Relaxed structures from a DFT study of interstitial H near the interface of pseudomorphic Si0.5Ge0.5 on Si(001)

They can include metastable forms and reference structures, such as a clean host or a free molecule. Learned potentials proposed many of the starting structures, and made any amorphous part.

A periodic cell (Ge60HSi180, charge +1), relaxed in r2SCAN:
241
Lattice="12.174 0 0 0 12.174 0 0 0 33.1968" pbc="T T T"
Ge 7.907 0.604 0.698
Si 11.587 1.826 0.682
Si 3.043 3.03 0.738
Si 6.672 4.273 0.679
Ge 10.343 5.48 0.674
Ge 1.832 6.679 0.723
Si 5.463 7.973 0.697
Ge 9.114 9.171 0.709
Ge 0.625 10.319 0.707
Si 4.265 11.579 0.733
Ge 0.02 0.031 2.116
Si 3.648 1.217 2.117
Ge 7.246 2.462 2.114
Ge 10.992 3.638 2.104
Si 2.41 4.827 2.116
Ge 6.071 6.118 2.058
Ge 9.781 7.327 2.133
Si 1.224 8.507 2.128
Si 4.889 9.774 2.103
Si 8.476 10.972 2.132
Si 1.857 0.627 3.516
Si 5.441 1.803 3.519
Ge 9.123 3.056 3.522
Si 0.622 4.271 3.521
Ge 4.226 5.489 3.501
Ge 7.896 6.742 3.527
Si 11.631 7.894 3.519
Ge 3.053 9.162 3.51
Si 6.679 10.377 3.516
Ge 10.314 11.571 3.509
Si 6.076 0.016 4.906
Ge 1.216 2.443 4.943
Ge 4.854 3.633 4.941
Si 0.017 6.08 4.888
Si 3.642 7.321 4.899
Si 7.281 8.577 4.897
Ge 10.985 9.717 4.906
Si 2.459 11.018 4.904
Ge 9.718 1.229 4.992
Ge 8.489 4.888 4.965
Si 7.848 0.636 6.33
Si 6.678 4.233 6.348
Ge 10.389 5.494 6.342
Ge 1.84 6.677 6.305
Ge 5.47 7.917 6.285
Ge 9.116 9.106 6.319
Ge 0.639 10.434 6.329
Si 4.259 11.612 6.274
Si 11.57 1.831 6.372
Si 3.029 3.071 6.359
Ge 3.648 1.234 7.739
Si 7.258 2.44 7.722
Si 10.984 3.648 7.725
Si 2.457 4.873 7.743
Ge 6.07 6.066 7.747
Ge 1.197 8.541 7.73
Ge 4.846 9.794 7.692
Ge 8.541 11.006 7.722
Si 0.001 0.056 7.781
Si 9.713 7.297 7.752
Si 5.474 1.881 9.135
Ge 9.13 3.04 9.08
Ge 0.627 4.259 9.149
Si 4.237 5.459 9.147
Si 7.915 6.701 9.109
Ge 6.691 10.383 9.14
Si 10.376 11.565 9.132
Si 1.815 0.636 9.153
Ge 11.523 7.923 9.17
Ge 3.035 9.165 9.165
Ge 9.73 1.203 10.546
Si 4.825 3.658 10.53
Ge 8.511 4.9 10.529
Ge 7.301 8.504 10.543
Si 10.909 9.773 10.55
Si 2.404 11.013 10.525
Ge 6.095 0.082 10.565
Si 1.262 2.441 10.565
Si 0.031 6.105 10.562
Ge 3.65 7.286 10.582
Ge 6.661 4.225 11.943
Si 9.112 9.18 11.933
Ge 0.595 10.372 11.915
Ge 4.214 11.609 11.944
Si 7.923 0.634 11.987
Ge 11.603 1.826 11.951
Si 3.05 3.059 11.954
Ge 10.383 5.514 11.951
Si 1.815 6.653 11.968
Si 5.493 7.889 11.955
Ge 4.896 9.734 13.329
Si 8.54 10.983 13.317
Si 3.643 1.268 13.352
Si 7.325 2.433 13.367
Ge 10.95 3.675 13.41
Si 2.431 4.866 13.365
Ge 6.052 6.081 13.398
Ge 9.692 7.382 13.389
Ge 1.192 8.509 13.361
Si 12.169 12.171 13.358
Ge 1.826 0.624 14.738
Si 10.341 11.588 14.667
Ge 5.483 1.832 14.768
Si 9.089 3.085 14.766
Si 0.63 4.295 14.75
Si 4.217 5.456 14.79
Si 7.897 6.665 14.776
Ge 3.075 9.078 14.772
Ge 6.74 10.381 14.765
Ge 11.519 8.026 14.851
Ge 9.721 1.23 16.113
Si 6.09 0.008 16.191
Ge 1.216 2.486 16.195
Si 4.866 3.67 16.171
Si 8.507 4.877 16.162
Ge 12.166 6.105 16.204
Si 3.646 7.252 16.194
Ge 7.287 8.479 16.179
Ge 2.472 10.951 16.188
Si 10.838 10.072 16.417
H 10.454 11.303 17.305
Si 7.914 0.571 17.545
Si 6.697 4.251 17.533
Si 11.563 1.786 17.555
Si 3.088 3.039 17.568
Si 10.324 5.423 17.559
Si 1.856 6.665 17.585
Si 5.447 7.876 17.567
Si 9.092 9.056 17.608
Si 0.683 10.321 17.608
Si 4.309 11.558 17.576
Si 3.672 1.206 18.927
Si 7.313 2.417 18.898
Si 10.952 3.61 18.92
Si 2.455 4.842 18.94
Si 6.09 6.062 18.924
Si 9.744 7.245 18.936
Si 1.243 8.482 18.942
Si 4.875 9.717 18.929
Si 8.505 10.918 18.927
Si 0.038 12.154 18.933
Si 1.846 0.61 20.295
Si 5.497 1.815 20.28
Si 9.128 3.018 20.28
Si 0.612 4.235 20.276
Si 4.274 5.461 20.298
Si 7.911 6.667 20.292
Si 11.572 7.885 20.284
Si 3.057 9.118 20.298
Si 6.692 10.332 20.3
Si 10.358 11.536 20.261
Si 9.742 1.188 21.632
Si 8.522 4.844 21.649
Si 0.008 6.063 21.642
Si 7.309 8.503 21.649
Si 10.96 9.721 21.638
Si 2.441 10.949 21.649
Si 1.227 2.427 21.653
Si 4.883 3.635 21.651
Si 3.666 7.292 21.654
Si 6.083 12.162 21.65
Si 7.92 0.588 23.001
Si 11.568 1.807 22.997
Si 3.053 3.035 23.01
Si 6.704 4.24 23.015
Si 10.354 5.458 23.002
Si 1.834 6.679 23.003
Si 5.491 7.897 23.014
Si 9.139 9.112 23.003
Si 0.611 10.334 23
Si 4.263 11.555 23.012
Si 3.653 1.208 24.368
Si 7.313 2.414 24.367
Si 10.961 3.634 24.361
Si 2.443 4.86 24.369
Si 6.095 6.071 24.371
Si 9.746 7.287 24.363
Si 1.22 8.509 24.36
Si 4.876 9.727 24.366
Si 8.526 10.939 24.363
Si 0.001 12.16 24.363
Si 1.826 0.603 25.724
Si 5.484 1.813 25.724
Si 9.138 3.029 25.727
Si 0.613 4.252 25.722
Si 4.267 5.468 25.729
Si 7.923 6.682 25.727
Si 11.57 7.904 25.724
Si 3.046 9.121 25.72
Si 6.701 10.335 25.726
Si 10.35 11.555 25.725
Si 9.744 1.206 27.089
Si 1.22 2.431 27.084
Si 4.876 3.64 27.085
Si 8.527 4.856 27.087
Si 0.003 6.079 27.085
Si 3.652 7.297 27.081
Si 7.308 8.51 27.084
Si 10.958 9.731 27.086
Si 2.437 10.95 27.077
Si 6.089 12.163 27.083
Si 7.912 0.603 28.445
Si 11.572 1.823 28.446
Si 3.048 3.041 28.444
Si 6.7 4.251 28.448
Si 10.351 5.472 28.447
Si 1.829 6.695 28.445
Si 5.479 7.903 28.439
Si 9.13 9.127 28.447
Si 0.614 10.348 28.439
Si 4.261 11.56 28.44
Si 0.014 0 29.804
Si 3.652 1.214 29.801
Si 7.301 2.425 29.811
Si 10.962 3.648 29.808
Si 2.442 4.871 29.804
Si 6.082 6.079 29.802
Si 9.732 7.299 29.804
Si 1.219 8.527 29.801
Si 4.869 9.731 29.792
Si 8.52 10.957 29.807
Si 1.838 0.607 31.175
Si 5.467 1.828 31.171
Si 9.133 3.038 31.163
Si 0.622 4.256 31.162
Si 4.262 5.481 31.176
Si 7.9 6.697 31.164
Si 11.562 7.92 31.152
Si 3.05 9.134 31.162
Si 6.685 10.35 31.157
Si 10.356 11.574 31.154
Si 9.766 1.223 32.523
Si 1.236 2.437 32.537
Si 4.846 3.65 32.542
Si 8.485 4.858 32.51
Si 0.006 6.094 32.492
Si 3.668 7.321 32.527
Si 7.277 8.526 32.518
Si 10.954 9.749 32.503
Si 2.472 10.96 32.533
Si 6.055 12.167 32.52

A periodic cell (Ge60HSi180, charge +1), relaxed in r2SCAN:
241
Lattice="12.174 0 0 0 12.174 0 0 0 33.1968" pbc="T T T"
Ge 7.913 0.603 0.701
Si 11.593 1.825 0.685
Si 3.048 3.03 0.74
Si 6.678 4.273 0.682
Ge 10.348 5.479 0.678
Ge 1.837 6.678 0.726
Si 5.469 7.972 0.698
Ge 9.121 9.169 0.711
Ge 0.631 10.319 0.71
Si 4.272 11.579 0.735
Ge 0.029 0.028 2.118
Si 3.657 1.215 2.118
Ge 7.255 2.459 2.115
Ge 11 3.635 2.106
Si 2.418 4.824 2.118
Ge 6.078 6.116 2.06
Ge 9.789 7.324 2.136
Si 1.231 8.504 2.13
Si 4.896 9.769 2.103
Si 8.484 10.968 2.132
Si 1.867 0.62 3.517
Si 5.45 1.797 3.519
Ge 9.132 3.047 3.523
Si 0.63 4.264 3.523
Ge 4.234 5.481 3.502
Ge 7.903 6.735 3.529
Si 11.639 7.886 3.521
Ge 3.061 9.154 3.511
Si 6.686 10.368 3.513
Ge 10.322 11.562 3.51
Si 6.085 0.003 4.899
Ge 1.228 2.433 4.94
Ge 4.867 3.624 4.94
Si 0.027 6.07 4.888
Si 3.651 7.31 4.9
Si 7.29 8.568 4.896
Ge 10.996 9.707 4.905
Si 2.47 11.008 4.903
Ge 9.729 1.217 4.988
Ge 8.502 4.877 4.961
Si 7.855 0.619 6.321
Si 6.691 4.222 6.346
Ge 10.398 5.481 6.342
Ge 1.849 6.664 6.307
Ge 5.478 7.907 6.285
Ge 9.126 9.093 6.317
Ge 0.649 10.422 6.328
Si 4.27 11.599 6.272
Si 11.581 1.819 6.367
Si 3.042 3.059 6.357
Ge 3.66 1.217 7.733
Si 7.267 2.416 7.707
Si 10.997 3.629 7.716
Si 2.469 4.853 7.738
Ge 6.089 6.054 7.741
Si 9.725 7.282 7.749
Ge 1.208 8.527 7.726
Ge 4.856 9.78 7.691
Ge 8.555 10.99 7.713
Si 0.013 0.042 7.775
Si 1.826 0.623 9.149
Si 5.487 1.861 9.129
Ge 9.135 3.016 9.063
Ge 0.636 4.239 9.143
Si 4.255 5.443 9.136
Si 7.926 6.694 9.11
Ge 6.705 10.369 9.135
Si 10.386 11.55 9.128
Ge 11.534 7.904 9.167
Ge 3.039 9.155 9.165
Ge 9.744 1.184 10.534
Si 4.837 3.635 10.515
Ge 8.521 4.868 10.498
Si 0.045 6.077 10.543
Ge 7.318 8.498 10.546
Si 10.924 9.754 10.536
Si 2.41 11.001 10.522
Ge 6.113 0.061 10.557
Si 1.272 2.419 10.558
Ge 3.671 7.266 10.559
Si 3.06 3.048 11.944
Ge 6.673 4.207 11.925
Ge 10.381 5.483 11.919
Si 1.837 6.631 11.94
Si 5.498 7.884 11.949
Si 9.131 9.181 11.934
Ge 0.592 10.369 11.918
Ge 4.223 11.605 11.935
Si 7.94 0.62 11.985
Ge 11.609 1.807 11.95
Si 3.654 1.257 13.338
Si 2.444 4.848 13.346
Ge 9.7 7.334 13.33
Ge 1.246 8.484 13.302
Ge 4.89 9.728 13.321
Si 8.566 10.979 13.328
Si 7.338 2.419 13.358
Ge 10.967 3.654 13.39
Ge 6.052 6.059 13.369
Si 12.168 12.158 13.368
Ge 1.834 0.619 14.727
Si 0.647 4.268 14.739
Si 7.91 6.625 14.729
Ge 11.572 7.915 14.749
Ge 6.743 10.392 14.741
Si 10.355 11.563 14.728
Ge 5.487 1.835 14.758
Si 9.107 3.057 14.755
Si 4.222 5.452 14.776
Ge 3.071 9.079 14.778
Ge 9.746 1.221 16.145
Si 8.521 4.855 16.146
Ge 7.272 8.452 16.108
Si 11.018 9.785 16.114
Si 6.075 0.003 16.181
Ge 1.232 2.467 16.176
Si 4.868 3.672 16.162
Ge 0.031 6.06 16.174
Si 3.663 7.254 16.18
Ge 2.448 10.955 16.183
Si 9.27 8.83 17.316
Si 7.869 0.686 17.529
Si 6.688 4.295 17.519
Si 10.346 5.414 17.53
Si 11.57 1.831 17.562
Si 3.082 3.063 17.561
Si 1.859 6.696 17.571
Si 5.458 7.899 17.564
Si 0.599 10.35 17.57
Si 4.283 11.584 17.567
H 8.772 10.011 18.258
Si 0.007 0.014 18.914
Si 3.663 1.234 18.922
Si 7.286 2.493 18.918
Si 10.959 3.634 18.931
Si 2.451 4.872 18.93
Si 6.086 6.091 18.919
Si 9.783 7.224 18.93
Si 1.228 8.523 18.914
Si 4.866 9.747 18.908
Si 8.415 11.271 19.15
Si 1.832 0.623 20.28
Si 5.475 1.853 20.289
Si 9.123 3.063 20.286
Si 0.614 4.269 20.279
Si 4.267 5.488 20.293
Si 7.909 6.708 20.273
Si 11.586 7.915 20.281
Si 3.045 9.145 20.282
Si 6.631 10.36 20.348
Si 10.393 11.617 20.341
Si 1.22 2.447 21.645
Si 8.524 4.891 21.649
Si 0.009 6.092 21.65
Si 3.657 7.319 21.643
Si 10.953 9.736 21.649
Si 2.435 10.971 21.643
Si 6.063 0.042 21.68
Si 9.736 1.264 21.683
Si 4.872 3.67 21.659
Si 7.318 8.527 21.657
Si 7.91 0.622 23.025
Si 11.576 1.853 23.024
Si 3.042 3.058 23.01
Si 6.701 4.277 23.012
Si 10.353 5.493 23.009
Si 1.833 6.709 23.007
Si 5.48 7.923 23.007
Si 9.134 9.141 23.02
Si 0.609 10.359 23.003
Si 4.241 11.585 23.026
Si 12.172 0.011 24.369
Si 3.644 1.239 24.379
Si 7.307 2.453 24.378
Si 10.961 3.675 24.38
Si 2.437 4.884 24.37
Si 6.09 6.1 24.373
Si 9.745 7.313 24.375
Si 1.218 8.534 24.366
Si 4.873 9.752 24.367
Si 8.523 10.968 24.377
Si 1.821 0.625 25.733
Si 5.478 1.84 25.731
Si 9.136 3.056 25.736
Si 0.613 4.282 25.735
Si 4.263 5.489 25.729
Si 7.917 6.706 25.733
Si 11.569 7.928 25.733
Si 3.045 9.143 25.724
Si 6.695 10.357 25.731
Si 10.35 11.578 25.734
Si 6.088 0.011 27.087
Si 9.743 1.229 27.095
Si 1.218 2.453 27.092
Si 4.873 3.664 27.091
Si 8.525 4.879 27.095
Si 0.003 6.105 27.097
Si 3.651 7.316 27.085
Si 7.306 8.531 27.09
Si 10.958 9.752 27.094
Si 2.438 10.97 27.083
Si 7.912 0.618 28.449
Si 3.048 3.057 28.449
Si 5.478 7.917 28.443
Si 0.616 10.363 28.445
Si 4.262 11.576 28.445
Si 11.571 1.839 28.453
Si 6.699 4.267 28.454
Si 10.351 5.489 28.454
Si 1.831 6.712 28.453
Si 9.129 9.143 28.452
Si 0.016 0.014 29.809
Si 3.654 1.228 29.806
Si 7.303 2.438 29.815
Si 10.963 3.662 29.814
Si 2.443 4.884 29.809
Si 6.083 6.092 29.807
Si 9.734 7.314 29.81
Si 1.222 8.542 29.808
Si 4.872 9.744 29.796
Si 8.522 10.971 29.811
Si 1.841 0.615 31.179
Si 5.47 1.836 31.175
Si 9.134 3.046 31.167
Si 0.624 4.264 31.167
Si 4.264 5.488 31.18
Si 7.903 6.704 31.168
Si 11.565 7.928 31.156
Si 3.054 9.143 31.166
Si 6.688 10.357 31.16
Si 10.36 11.582 31.158
Si 9.771 1.229 32.527
Si 1.241 2.443 32.54
Si 4.851 3.655 32.546
Si 8.49 4.863 32.513
Si 0.01 6.1 32.496
Si 3.672 7.327 32.53
Si 7.283 8.531 32.521
Si 10.96 9.755 32.507
Si 2.477 10.966 32.537
Si 6.061 12.172 32.522

A periodic cell (Ge60HSi180, charge +1), relaxed in r2SCAN:
241
Lattice="12.174 0 0 0 12.174 0 0 0 33.1968" pbc="T T T"
Ge 7.902 0.591 0.699
Si 11.582 1.813 0.684
Si 3.037 3.017 0.739
Si 6.667 4.261 0.68
Ge 10.337 5.466 0.677
Ge 1.826 6.666 0.725
Si 5.458 7.959 0.697
Ge 9.109 9.157 0.711
Ge 0.62 10.306 0.709
Si 4.26 11.567 0.734
Ge 0.019 0.017 2.117
Si 3.647 1.203 2.117
Ge 7.245 2.448 2.113
Ge 10.99 3.624 2.105
Si 2.408 4.813 2.117
Ge 6.069 6.105 2.059
Ge 9.779 7.313 2.134
Si 1.222 8.493 2.129
Si 4.887 9.758 2.102
Si 8.475 10.957 2.131
Si 1.857 0.61 3.516
Si 5.44 1.788 3.519
Ge 9.121 3.038 3.522
Si 0.62 4.254 3.522
Ge 4.225 5.472 3.501
Ge 7.894 6.725 3.527
Si 11.63 7.876 3.519
Ge 3.051 9.145 3.51
Si 6.677 10.359 3.512
Ge 10.313 11.553 3.509
Ge 1.22 2.425 4.94
Ge 4.859 3.617 4.94
Si 0.019 6.062 4.887
Si 3.643 7.302 4.899
Si 7.282 8.559 4.894
Ge 10.989 9.698 4.903
Si 2.462 11 4.902
Si 6.077 12.169 4.898
Ge 9.721 1.209 4.987
Ge 8.493 4.87 4.961
Si 7.847 0.614 6.321
Si 6.683 4.217 6.346
Ge 10.39 5.474 6.341
Ge 1.84 6.657 6.306
Ge 5.47 7.901 6.283
Ge 9.119 9.086 6.315
Ge 0.641 10.415 6.327
Si 4.263 11.594 6.272
Si 11.572 1.813 6.367
Si 3.034 3.054 6.357
Ge 3.657 1.214 7.733
Si 7.262 2.412 7.707
Si 10.99 3.624 7.716
Si 2.462 4.848 7.738
Ge 6.082 6.05 7.742
Si 9.719 7.277 7.747
Ge 1.202 8.521 7.725
Ge 4.851 9.775 7.689
Ge 8.55 10.985 7.711
Si 0.007 0.036 7.773
Si 1.821 0.62 9.144
Si 5.484 1.862 9.131
Ge 9.128 3.013 9.065
Ge 0.628 4.237 9.144
Si 4.246 5.442 9.136
Si 7.92 6.691 9.11
Ge 6.701 10.364 9.132
Si 10.38 11.545 9.126
Ge 11.527 7.901 9.165
Ge 3.034 9.151 9.163
Ge 9.739 1.18 10.532
Si 4.837 3.639 10.518
Ge 8.516 4.868 10.499
Si 0.037 6.076 10.544
Ge 7.314 8.496 10.547
Si 10.917 9.75 10.536
Si 2.407 10.999 10.517
Ge 6.114 0.058 10.553
Si 1.268 2.415 10.554
Ge 3.664 7.264 10.561
Ge 11.606 1.802 11.947
Si 3.057 3.046 11.937
Ge 6.67 4.219 11.933
Ge 10.373 5.491 11.923
Si 1.826 6.638 11.944
Si 5.493 7.883 11.948
Si 9.126 9.18 11.938
Ge 0.588 10.368 11.911
Ge 4.224 11.599 11.925
Si 7.939 0.615 11.986
Si 3.663 1.254 13.323
Si 2.444 4.849 13.337
Ge 9.694 7.337 13.341
Ge 1.229 8.491 13.308
Ge 4.89 9.726 13.317
Si 8.561 10.977 13.335
Si 7.335 2.419 13.35
Ge 10.964 3.652 13.38
Ge 6.061 6.075 13.386
Si 12.16 12.151 13.364
Ge 1.847 0.598 14.702
Si 9.106 3.061 14.744
Si 0.644 4.273 14.726
Ge 6.736 10.375 14.746
Si 10.358 11.551 14.735
Ge 5.49 1.827 14.752
Si 4.22 5.452 14.771
Si 7.907 6.666 14.765
Ge 11.549 7.965 14.762
Ge 3.067 9.078 14.768
Ge 9.716 1.217 16.127
Ge 1.262 2.461 16.135
Si 4.874 3.667 16.148
Si 8.512 4.855 16.131
Ge 0.043 6.09 16.14
Si 3.664 7.253 16.17
Ge 7.316 8.492 16.17
Si 10.945 9.783 16.171
Ge 2.446 10.946 16.181
Si 6.084 12.173 16.171
Si 7.894 0.581 17.545
Si 11.596 1.778 17.495
Si 6.692 4.28 17.516
Si 10.322 5.518 17.484
Si 5.459 7.895 17.547
Si 3.094 3.051 17.551
Si 1.859 6.705 17.561
Si 9.153 9.136 17.55
Si 0.582 10.351 17.552
Si 4.29 11.563 17.558
Si 11.253 3.75 18.68
Si 3.646 1.208 18.909
Si 7.227 2.414 18.866
Si 2.5 4.884 18.906
Si 6.096 6.086 18.908
Si 9.754 7.307 18.913
Si 1.217 8.527 18.909
Si 4.865 9.726 18.91
Si 8.506 10.942 18.915
Si 12.167 12.171 18.926
H 10.123 3.321 19.712
Si 1.823 0.6 20.273
Si 5.444 1.813 20.293
Si 0.693 4.286 20.286
Si 4.293 5.484 20.292
Si 7.914 6.701 20.262
Si 11.574 7.91 20.274
Si 3.038 9.133 20.274
Si 6.686 10.329 20.278
Si 10.328 11.557 20.27
Si 8.81 2.935 20.503
Si 1.208 2.42 21.633
Si 12.169 6.089 21.639
Si 3.647 7.306 21.639
Si 7.299 8.512 21.645
Si 10.948 9.733 21.637
Si 2.425 10.95 21.641
Si 6.071 12.154 21.64
Si 9.71 1.145 21.708
Si 4.856 3.648 21.652
Si 8.47 4.913 21.698
Si 7.868 0.569 23.046
Si 11.554 1.83 23.008
Si 3.025 3.039 23.007
Si 6.653 4.259 23.045
Si 10.351 5.464 23.009
Si 1.822 6.691 23.003
Si 5.469 7.908 23.005
Si 9.124 9.12 23.002
Si 0.597 10.344 22.998
Si 4.246 11.558 23.005
Si 3.639 1.212 24.363
Si 7.29 2.424 24.382
Si 10.946 3.645 24.377
Si 2.421 4.865 24.367
Si 6.061 6.094 24.389
Si 9.733 7.296 24.365
Si 1.205 8.518 24.362
Si 4.859 9.732 24.364
Si 8.507 10.924 24.389
Si 12.162 12.168 24.362
Si 1.814 0.606 25.723
Si 5.46 1.818 25.733
Si 9.12 3.032 25.735
Si 0.599 4.259 25.731
Si 4.239 5.472 25.738
Si 7.906 6.686 25.729
Si 11.556 7.908 25.727
Si 3.031 9.124 25.721
Si 6.676 10.329 25.739
Si 10.338 11.559 25.729
Si 9.73 1.207 27.094
Si 1.208 2.432 27.087
Si 4.858 3.644 27.092
Si 8.511 4.859 27.092
Si 12.162 6.084 27.092
Si 3.632 7.301 27.089
Si 7.293 8.506 27.095
Si 10.946 9.733 27.09
Si 2.424 10.952 27.079
Si 6.074 12.164 27.088
Si 7.898 0.6 28.448
Si 11.56 1.821 28.448
Si 3.033 3.039 28.45
Si 5.463 7.896 28.445
Si 0.603 10.346 28.442
Si 4.247 11.558 28.444
Si 6.685 4.248 28.452
Si 10.337 5.471 28.451
Si 1.813 6.695 28.453
Si 9.117 9.125 28.451
Si 3.641 1.21 29.806
Si 7.291 2.421 29.814
Si 10.952 3.644 29.81
Si 2.43 4.868 29.809
Si 6.07 6.073 29.808
Si 9.722 7.296 29.808
Si 1.208 8.526 29.808
Si 4.859 9.727 29.795
Si 8.51 10.954 29.81
Si 0.004 12.171 29.807
Si 1.828 0.599 31.178
Si 5.457 1.82 31.174
Si 9.123 3.03 31.164
Si 0.611 4.248 31.165
Si 4.251 5.472 31.18
Si 7.891 6.689 31.166
Si 11.552 7.913 31.155
Si 3.041 9.127 31.165
Si 6.676 10.342 31.159
Si 10.348 11.567 31.156
Si 9.759 1.215 32.525
Si 1.229 2.428 32.539
Si 4.84 3.64 32.545
Si 8.48 4.849 32.511
Si -0.001 6.085 32.495
Si 3.661 7.312 32.529
Si 7.272 8.517 32.519
Si 10.948 9.741 32.506
Si 2.465 10.951 32.536
Si 6.05 12.158 32.521
